Relaxed structures from a DFT study of SiH2Cl adsorbed on Ni/Si-terminated NiSi(111) precovered with 1.7 CH2CHCH2 per nm²

They can include metastable forms and reference structures, such as a clean host or a free molecule. Learned potentials proposed many of the starting structures, and made any amorphous part.

A slab (C6ClH12Ni42Si49), relaxed in rev-vdW-DF2 with the first 51 atoms held:
110
Lattice="12.2077 0 0 -3.6401 9.4845 0 0 0 25" pbc="T T F"
Si 10.925 0.632 6
Si 5.643 3.794 6
Si 0.36 6.955 6
Ni 10.224 2.833 6.214
Ni 4.942 5.995 6.214
Ni -0.341 9.156 6.214
Si 5.426 0.475 6.349
Si 0.144 3.637 6.349
Si 7.069 6.798 6.349
Si 1.746 1.488 6.425
Si 8.671 4.65 6.425
Si 3.389 7.811 6.425
Ni 3.874 2.291 6.56
Ni -1.409 5.453 6.56
Ni 5.516 8.614 6.56
Si 8.455 1.331 6.774
Si 3.172 4.492 6.774
Si -2.11 7.654 6.774
Ni 6.365 2.25 7.511
Ni 1.083 5.412 7.511
Ni 8.008 8.573 7.511
Ni -0.119 1.743 7.78
Ni 6.806 4.905 7.78
Ni 1.523 8.066 7.78
Si 9.998 2.662 8.517
Si 4.716 5.824 8.517
Si -0.567 8.985 8.517
Ni 2.372 1.702 8.731
Ni 9.297 4.863 8.731
Ni 4.015 8.025 8.731
Si 6.102 0.357 8.942
Si 4.499 2.505 8.866
Si 0.82 3.518 8.942
Si -0.783 5.667 8.866
Si 7.745 6.68 8.942
Si 6.142 8.828 8.866
Ni 8.229 1.16 9.077
Ni 2.947 4.321 9.077
Ni -2.336 7.483 9.077
Si 0.603 0.2 9.291
Si 7.528 3.361 9.291
Si 2.246 6.522 9.291
Ni 10.721 1.119 10.028
Ni 5.438 4.28 10.028
Ni 0.156 7.441 10.028
Ni 4.236 0.612 10.296
Ni -1.046 3.773 10.296
Ni 5.879 6.934 10.296
Si 2.147 1.531 11.033
Si 9.072 4.692 11.033
Si 3.789 7.854 11.033
Ni 1.423 3.723 11.248
Ni 8.364 6.908 11.236
Ni 6.729 0.586 11.258
Si 8.874 1.369 11.41
Si 5.171 2.388 11.438
Si 3.562 4.5 11.426
Si -0.096 5.548 11.446
Si -1.708 7.68 11.416
Si 6.833 8.703 11.466
Ni 0.401 0.015 11.579
Ni 7.326 3.176 11.597
Ni 2.059 6.343 11.577
Si 6.654 5.399 11.73
Si 1.351 8.565 11.712
Si -0.347 2.232 11.842
Ni 9.771 3.156 12.627
Ni 4.491 6.247 12.583
Ni -0.842 9.433 12.591
Ni 3.28 2.603 12.825
Ni -1.996 5.829 12.813
Ni 4.931 8.891 12.821
Si 6.514 0.22 13.639
Si 1.265 3.459 13.608
Ni 0.61 5.721 13.647
Si 8.189 6.629 13.645
Ni 5.747 2.433 13.651
Ni 7.428 8.853 13.689
Ni 1.104 8.229 13.842
Si 9.466 1.173 13.929
Ni 6.495 4.973 13.862
Si 0.985 0.386 14.004
Si 7.849 3.157 13.998
Si 4.335 4.257 14.044
Si 2.723 6.737 14.026
Ni -0.604 1.994 14.108
Si -0.966 7.418 14.105
Si -1.097 4.338 14.222
Si 5.817 7.231 14.243
Si 4.077 0.948 14.263
C 1.832 0.055 15.759
H -0.662 1.754 15.758
C 3.735 4.854 15.78
C 3.57 6.383 15.761
C -1.621 8.016 15.818
C 3.139 0.845 15.94
C 4.895 7.145 15.928
H 2.782 4.369 16.038
H -2.572 7.516 16.056
H 2.92 1.881 16.248
Si -1.116 3.22 16.22
H 4.706 8.19 16.228
H 1.097 0.385 16.516
H 4.49 4.539 16.525
H 2.85 6.705 16.536
H -0.879 7.726 16.585
H 3.77 0.391 16.726
H 5.523 6.681 16.708
H 9.857 2.923 17.001
Cl 0.397 3.701 17.578

A slab (C6ClH12Ni42Si49), relaxed in rev-vdW-DF2 with the first 51 atoms held:
110
Lattice="12.2077 0 0 -3.6401 9.4845 0 0 0 25" pbc="T T F"
Si 10.925 0.632 6
Si 5.643 3.794 6
Si 0.36 6.955 6
Ni 10.224 2.833 6.214
Ni 4.942 5.995 6.214
Ni -0.341 9.156 6.214
Si 5.426 0.475 6.349
Si 0.144 3.637 6.349
Si 7.069 6.798 6.349
Si 1.746 1.488 6.425
Si 8.671 4.65 6.425
Si 3.389 7.811 6.425
Ni 3.874 2.291 6.56
Ni -1.409 5.453 6.56
Ni 5.516 8.614 6.56
Si 8.455 1.331 6.774
Si 3.172 4.492 6.774
Si -2.11 7.654 6.774
Ni 6.365 2.25 7.511
Ni 1.083 5.412 7.511
Ni 8.008 8.573 7.511
Ni -0.119 1.743 7.78
Ni 6.806 4.905 7.78
Ni 1.523 8.066 7.78
Si 9.998 2.662 8.517
Si 4.716 5.824 8.517
Si -0.567 8.985 8.517
Ni 2.372 1.702 8.731
Ni 9.297 4.863 8.731
Ni 4.015 8.025 8.731
Si 6.102 0.357 8.942
Si 4.499 2.505 8.866
Si 0.82 3.518 8.942
Si -0.783 5.667 8.866
Si 7.745 6.68 8.942
Si 6.142 8.828 8.866
Ni 8.229 1.16 9.077
Ni 2.947 4.321 9.077
Ni -2.336 7.483 9.077
Si 0.603 0.2 9.291
Si 7.528 3.361 9.291
Si 2.246 6.522 9.291
Ni 10.721 1.119 10.028
Ni 5.438 4.28 10.028
Ni 0.156 7.441 10.028
Ni 4.236 0.612 10.296
Ni -1.046 3.773 10.296
Ni 5.879 6.934 10.296
Si 2.147 1.531 11.033
Si 9.072 4.692 11.033
Si 3.789 7.854 11.033
Ni 8.366 6.901 11.235
Ni 6.727 0.583 11.265
Ni 1.427 3.736 11.262
Si 8.878 1.344 11.435
Si 5.174 2.386 11.434
Si 3.566 4.492 11.435
Si -1.714 7.665 11.429
Si -0.096 5.545 11.454
Si 6.841 8.698 11.493
Ni 0.401 0.022 11.599
Ni 7.327 3.17 11.586
Ni 2.061 6.338 11.576
Si -0.324 2.233 11.75
Si 6.655 5.396 11.732
Si 1.351 8.559 11.713
Ni 9.763 3.14 12.586
Ni 4.494 6.24 12.58
Ni -0.833 9.418 12.589
Ni 3.286 2.588 12.826
Ni -1.973 5.787 12.83
Ni 4.936 8.898 12.83
Si 6.521 0.199 13.649
Ni 5.763 2.418 13.639
Si 1.25 3.389 13.646
Ni 0.595 5.668 13.648
Si 8.206 6.621 13.65
Ni 7.439 8.851 13.722
Ni 1.106 8.202 13.839
Ni -0.582 1.919 13.898
Ni 6.51 4.96 13.863
Si 1.017 0.393 14.036
Si 9.5 1.173 14.011
Si 7.874 3.141 13.979
Si 4.351 4.237 14.041
Si 2.707 6.691 14.027
Si -0.965 7.386 14.113
Si -1.09 4.178 14.244
Si 5.823 7.227 14.24
Si 4.097 0.931 14.258
C 1.868 0.053 15.774
C 3.753 4.828 15.78
C 3.574 6.354 15.757
C -1.596 8.012 15.83
C 3.18 0.835 15.945
C 4.893 7.127 15.922
H 2.803 4.334 16.039
H -2.549 7.522 16.08
H 4.697 8.171 16.22
H 2.966 1.872 16.252
H 1.137 0.391 16.531
H 4.511 4.521 16.524
H 2.855 6.672 16.533
Si -1.488 3.991 16.555
H -0.853 7.719 16.594
H 3.815 0.38 16.725
H 5.522 6.669 16.705
H 9.751 2.914 16.919
H -1.911 5.265 17.216
Cl 0.336 3.468 17.46

A slab (C6ClH12Ni42Si49), relaxed in rev-vdW-DF2 with the first 51 atoms held:
110
Lattice="12.2077 0 0 -3.6401 9.4845 0 0 0 25" pbc="T T F"
Si 10.925 0.632 6
Si 5.643 3.794 6
Si 0.36 6.955 6
Ni 10.224 2.833 6.214
Ni 4.942 5.995 6.214
Ni -0.341 9.156 6.214
Si 5.426 0.475 6.349
Si 0.144 3.637 6.349
Si 7.069 6.798 6.349
Si 1.746 1.488 6.425
Si 8.671 4.65 6.425
Si 3.389 7.811 6.425
Ni 3.874 2.291 6.56
Ni -1.409 5.453 6.56
Ni 5.516 8.614 6.56
Si 8.455 1.331 6.774
Si 3.172 4.492 6.774
Si -2.11 7.654 6.774
Ni 6.365 2.25 7.511
Ni 1.083 5.412 7.511
Ni 8.008 8.573 7.511
Ni -0.119 1.743 7.78
Ni 6.806 4.905 7.78
Ni 1.523 8.066 7.78
Si 9.998 2.662 8.517
Si 4.716 5.824 8.517
Si -0.567 8.985 8.517
Ni 2.372 1.702 8.731
Ni 9.297 4.863 8.731
Ni 4.015 8.025 8.731
Si 6.102 0.357 8.942
Si 4.499 2.505 8.866
Si 0.82 3.518 8.942
Si -0.783 5.667 8.866
Si 7.745 6.68 8.942
Si 6.142 8.828 8.866
Ni 8.229 1.16 9.077
Ni 2.947 4.321 9.077
Ni -2.336 7.483 9.077
Si 0.603 0.2 9.291
Si 7.528 3.361 9.291
Si 2.246 6.522 9.291
Ni 10.721 1.119 10.028
Ni 5.438 4.28 10.028
Ni 0.156 7.441 10.028
Ni 4.236 0.612 10.296
Ni -1.046 3.773 10.296
Ni 5.879 6.934 10.296
Si 2.147 1.531 11.033
Si 9.072 4.692 11.033
Si 3.789 7.854 11.033
Ni 6.722 0.585 11.236
Ni 8.346 6.885 11.249
Ni 1.447 3.748 11.259
Si 8.857 1.358 11.414
Si 3.591 4.531 11.411
Si -0.114 5.549 11.438
Si -1.722 7.662 11.425
Si 6.829 8.709 11.448
Si 5.191 2.38 11.469
Ni 0.417 0.02 11.576
Ni 7.325 3.177 11.579
Ni 2.04 6.337 11.593
Si -0.291 2.242 11.712
Si 1.372 8.56 11.729
Si 6.577 5.394 11.847
Ni 9.723 3.11 12.591
Ni 4.485 6.32 12.626
Ni -0.791 9.41 12.583
Ni 3.289 2.571 12.822
Ni -2.004 5.766 12.825
Ni 4.927 8.995 12.817
Si 6.544 0.311 13.647
Si 1.233 3.384 13.641
Si 8.188 6.622 13.608
Ni 7.535 8.885 13.649
Ni 5.782 2.537 13.694
Ni 0.46 5.597 13.652
Ni -0.539 1.909 13.843
Si 4.182 4.338 13.936
Ni 1.211 8.136 13.862
Si 1.083 0.422 14.023
Si 7.907 3.545 14
Si 2.562 6.315 13.987
Si -0.95 7.421 14.045
Si 9.599 1.1 14.105
Ni 6.324 5.158 14.114
Si 4.174 0.909 14.243
Si 5.819 7.498 14.216
Si -1.207 4.111 14.262
C 1.925 0.065 15.76
C 8.945 1.696 15.818
C 8.754 3.219 15.757
H 6.339 4.953 15.775
C -1.558 8.02 15.782
C 3.254 0.82 15.929
C 10.059 4.011 15.938
H -2.517 7.538 16.028
H 7.996 1.194 16.058
H 3.07 1.865 16.235
H 9.839 5.05 16.238
Si 5.933 6.433 16.238
H 1.208 0.395 16.534
H 8.015 3.546 16.511
H -0.811 7.7 16.531
H 9.688 1.411 16.587
H 3.882 0.349 16.706
H 10.688 3.564 16.728
H 7.054 6.766 17.166
Cl 4.228 6.098 17.39

A slab (C6ClH12Ni42Si49), relaxed in rev-vdW-DF2 with the first 51 atoms held:
110
Lattice="12.2077 0 0 -3.6401 9.4845 0 0 0 25" pbc="T T F"
Si 10.925 0.632 6
Si 5.643 3.794 6
Si 0.36 6.955 6
Ni 10.224 2.833 6.214
Ni 4.942 5.995 6.214
Ni -0.341 9.156 6.214
Si 5.426 0.475 6.349
Si 0.144 3.637 6.349
Si 7.069 6.798 6.349
Si 1.746 1.488 6.425
Si 8.671 4.65 6.425
Si 3.389 7.811 6.425
Ni 3.874 2.291 6.56
Ni -1.409 5.453 6.56
Ni 5.516 8.614 6.56
Si 8.455 1.331 6.774
Si 3.172 4.492 6.774
Si -2.11 7.654 6.774
Ni 6.365 2.25 7.511
Ni 1.083 5.412 7.511
Ni 8.008 8.573 7.511
Ni -0.119 1.743 7.78
Ni 6.806 4.905 7.78
Ni 1.523 8.066 7.78
Si 9.998 2.662 8.517
Si 4.716 5.824 8.517
Si -0.567 8.985 8.517
Ni 2.372 1.702 8.731
Ni 9.297 4.863 8.731
Ni 4.015 8.025 8.731
Si 6.102 0.357 8.942
Si 4.499 2.505 8.866
Si 0.82 3.518 8.942
Si -0.783 5.667 8.866
Si 7.745 6.68 8.942
Si 6.142 8.828 8.866
Ni 8.229 1.16 9.077
Ni 2.947 4.321 9.077
Ni -2.336 7.483 9.077
Si 0.603 0.2 9.291
Si 7.528 3.361 9.291
Si 2.246 6.522 9.291
Ni 10.721 1.119 10.028
Ni 5.438 4.28 10.028
Ni 0.156 7.441 10.028
Ni 4.236 0.612 10.296
Ni -1.046 3.773 10.296
Ni 5.879 6.934 10.296
Si 2.147 1.531 11.033
Si 9.072 4.692 11.033
Si 3.789 7.854 11.033
Ni 1.441 3.74 11.236
Ni 6.711 0.573 11.26
Ni 8.371 6.907 11.268
Si 8.848 1.332 11.433
Si 3.569 4.501 11.431
Si -1.685 7.671 11.434
Si 6.816 8.709 11.432
Si 5.187 2.383 11.459
Si -0.084 5.537 11.492
Ni 0.402 0.007 11.583
Ni 7.343 3.178 11.577
Ni 2.044 6.345 11.598
Si -0.269 2.234 11.731
Si 6.634 5.397 11.713
Si 1.315 8.556 11.75
Ni 9.777 3.079 12.58
Ni 4.448 6.256 12.589
Ni -0.805 9.467 12.602
Ni 3.312 2.623 12.835
Ni -1.989 5.734 12.83
Ni 4.928 8.912 12.824
Si 6.532 0.228 13.64
Si 8.164 6.523 13.649
Ni 7.4 8.74 13.638
Ni 5.88 2.51 13.656
Si 1.282 3.456 13.651
Ni 0.514 5.689 13.721
Ni 6.389 5.042 13.84
Ni -0.418 1.797 13.862
Ni 1.06 8.243 13.899
Si 9.63 1.077 14.04
Si 7.993 3.534 14.029
Si 2.656 6.713 14.035
Si -1.064 7.493 14.004
Si -2.702 9.457 13.97
Si 4.318 4.226 14.114
Si -1.098 4.064 14.239
Si 4.201 1.016 14.255
Si 5.738 7.253 14.256
C 9.03 1.668 15.781
C 8.862 3.196 15.758
C 3.686 4.856 15.83
C 3.508 6.38 15.773
C 10.186 3.96 15.924
C 4.822 7.161 15.944
H 8.076 1.178 16.031
H 2.735 4.365 16.082
H 9.998 5.003 16.23
H 4.614 8.2 16.249
H 9.783 1.354 16.528
H 8.146 3.521 16.535
H 2.777 6.713 16.532
Si 3.994 0.931 16.596
H 4.431 4.567 16.594
H 10.817 3.493 16.7
H 5.456 6.706 16.725
H 5.297 0.489 17.184
H 3.622 2.243 17.209
Cl -1.095 9.067 17.294

A slab (C6ClH12Ni42Si49), relaxed in rev-vdW-DF2 with the first 51 atoms held:
110
Lattice="12.2077 0 0 -3.6401 9.4845 0 0 0 25" pbc="T T F"
Si 10.925 0.632 6
Si 5.643 3.794 6
Si 0.36 6.955 6
Ni 10.224 2.833 6.214
Ni 4.942 5.995 6.214
Ni -0.341 9.156 6.214
Si 5.426 0.475 6.349
Si 0.144 3.637 6.349
Si 7.069 6.798 6.349
Si 1.746 1.488 6.425
Si 8.671 4.65 6.425
Si 3.389 7.811 6.425
Ni 3.874 2.291 6.56
Ni -1.409 5.453 6.56
Ni 5.516 8.614 6.56
Si 8.455 1.331 6.774
Si 3.172 4.492 6.774
Si -2.11 7.654 6.774
Ni 6.365 2.25 7.511
Ni 1.083 5.412 7.511
Ni 8.008 8.573 7.511
Ni -0.119 1.743 7.78
Ni 6.806 4.905 7.78
Ni 1.523 8.066 7.78
Si 9.998 2.662 8.517
Si 4.716 5.824 8.517
Si -0.567 8.985 8.517
Ni 2.372 1.702 8.731
Ni 9.297 4.863 8.731
Ni 4.015 8.025 8.731
Si 6.102 0.357 8.942
Si 4.499 2.505 8.866
Si 0.82 3.518 8.942
Si -0.783 5.667 8.866
Si 7.745 6.68 8.942
Si 6.142 8.828 8.866
Ni 8.229 1.16 9.077
Ni 2.947 4.321 9.077
Ni -2.336 7.483 9.077
Si 0.603 0.2 9.291
Si 7.528 3.361 9.291
Si 2.246 6.522 9.291
Ni 10.721 1.119 10.028
Ni 5.438 4.28 10.028
Ni 0.156 7.441 10.028
Ni 4.236 0.612 10.296
Ni -1.046 3.773 10.296
Ni 5.879 6.934 10.296
Si 2.147 1.531 11.033
Si 9.072 4.692 11.033
Si 3.789 7.854 11.033
Ni 6.721 0.585 11.232
Ni 8.367 6.883 11.229
Ni 1.447 3.742 11.264
Si 8.852 1.346 11.421
Si 3.59 4.508 11.404
Si -0.105 5.546 11.429
Si -1.713 7.662 11.428
Si 5.195 2.375 11.478
Si 6.836 8.697 11.47
Ni 0.418 0.014 11.581
Ni 7.33 3.181 11.594
Ni 2.044 6.329 11.584
Si -0.293 2.235 11.71
Si 1.376 8.56 11.732
Si 6.591 5.394 11.806
Ni 9.724 3.101 12.596
Ni 4.484 6.303 12.559
Ni -0.787 9.407 12.586
Ni 3.3 2.583 12.84
Ni -1.98 5.749 12.819
Ni 4.944 8.958 12.838
Si 6.558 0.309 13.643
Si 1.238 3.363 13.649
Ni 0.477 5.583 13.64
Si 8.234 6.579 13.615
Ni 5.797 2.533 13.693
Ni 7.53 8.852 13.686
Ni -0.534 1.88 13.836
Ni 1.232 8.123 13.864
Si 1.083 0.386 14.044
Si 7.924 3.597 14.045
Si 4.196 4.369 13.964
Si 2.581 6.296 13.97
Si -0.931 7.409 14.042
Si 9.589 1.096 14.095
Ni 6.303 5.155 14.069
Si 5.901 7.37 14.143
Si 4.182 0.906 14.243
Si -1.177 4.092 14.258
C 1.948 0.042 15.771
C 8.964 1.697 15.815
C 8.798 3.222 15.772
C -1.527 7.997 15.787
C 3.275 0.802 15.933
C 10.116 3.995 15.942
H -2.481 7.508 16.041
H 8.009 1.211 16.067
H 3.095 1.844 16.246
H 9.913 5.032 16.259
Si 5.878 5.432 16.303
H 8.083 3.541 16.549
H -0.772 7.68 16.529
H 1.237 0.365 16.552
H 9.711 1.393 16.572
H 3.911 0.333 16.704
H 10.749 3.531 16.719
H 4.708 6.282 16.716
H 7.065 5.948 17.066
Cl 5.455 3.593 17.301

A slab (C6H10Ni42Si48), relaxed in rev-vdW-DF2 with the first 51 atoms held:
106
Lattice="12.2077 0 0 -3.6401 9.4845 0 0 0 25" pbc="T T F"
Si 10.925 0.632 6
Si 5.643 3.794 6
Si 0.36 6.955 6
Ni 10.224 2.833 6.214
Ni 4.942 5.995 6.214
Ni -0.341 9.156 6.214
Si 5.426 0.475 6.349
Si 0.144 3.637 6.349
Si 7.069 6.798 6.349
Si 1.746 1.488 6.425
Si 8.671 4.65 6.425
Si 3.389 7.811 6.425
Ni 3.874 2.291 6.56
Ni -1.409 5.453 6.56
Ni 5.516 8.614 6.56
Si 8.455 1.331 6.774
Si 3.172 4.492 6.774
Si -2.11 7.654 6.774
Ni 6.365 2.25 7.511
Ni 1.083 5.412 7.511
Ni 8.008 8.573 7.511
Ni -0.119 1.743 7.78
Ni 6.806 4.905 7.78
Ni 1.523 8.066 7.78
Si 9.998 2.662 8.517
Si 4.716 5.824 8.517
Si -0.567 8.985 8.517
Ni 2.372 1.702 8.731
Ni 9.297 4.863 8.731
Ni 4.015 8.025 8.731
Si 6.102 0.357 8.942
Si 4.499 2.505 8.866
Si 0.82 3.518 8.942
Si -0.783 5.667 8.866
Si 7.745 6.68 8.942
Si 6.142 8.828 8.866
Ni 8.229 1.16 9.077
Ni 2.947 4.321 9.077
Ni -2.336 7.483 9.077
Si 0.603 0.2 9.291
Si 7.528 3.361 9.291
Si 2.246 6.522 9.291
Ni 10.721 1.119 10.028
Ni 5.438 4.28 10.028
Ni 0.156 7.441 10.028
Ni 4.236 0.612 10.296
Ni -1.046 3.773 10.296
Ni 5.879 6.934 10.296
Si 2.147 1.531 11.033
Si 9.072 4.692 11.033
Si 3.789 7.854 11.033
Ni 1.441 3.723 11.232
Ni 8.365 6.903 11.229
Ni 6.729 0.58 11.265
Si 8.878 1.342 11.426
Si 5.175 2.384 11.427
Si 3.571 4.5 11.428
Si -1.714 7.661 11.425
Si -0.092 5.53 11.479
Si 6.842 8.697 11.496
Ni 0.402 0.019 11.595
Ni 7.323 3.165 11.578
Ni 2.061 6.338 11.572
Si 6.659 5.396 11.729
Si 1.351 8.558 11.712
Si -0.329 2.234 11.777
Ni 9.768 3.144 12.551
Ni 4.497 6.246 12.582
Ni -0.843 9.418 12.595
Ni 3.3 2.592 12.82
Ni 4.939 8.908 12.838
Ni -1.972 5.782 12.855
Si 6.519 0.201 13.649
Ni 5.758 2.419 13.636
Si 1.289 3.398 13.625
Si 8.205 6.643 13.641
Ni 0.601 5.685 13.686
Ni 7.432 8.875 13.73
Ni 1.106 8.207 13.84
Ni 6.529 4.959 13.863
Si 0.999 0.406 14.045
Si 9.498 1.198 14.023
Ni -0.587 1.966 13.956
Si 7.87 3.114 13.959
Si 4.361 4.252 14.031
Si 2.723 6.715 14.033
Si -0.974 7.414 14.101
Si -1.025 4.17 14.199
Si 5.831 7.229 14.238
Si 4.096 0.933 14.255
C 1.866 0.057 15.779
C 3.751 4.836 15.772
C 3.587 6.364 15.761
C -1.597 8.017 15.826
C 3.182 0.836 15.945
C 4.915 7.121 15.927
H 2.794 4.348 16.014
H -2.548 7.521 16.073
H 4.731 8.164 16.237
H 2.974 1.874 16.254
H 1.139 0.388 16.543
H 4.498 4.513 16.521
H 2.875 6.686 16.541
H -0.849 7.717 16.583
H 3.819 0.38 16.723
H 5.546 6.649 16.699
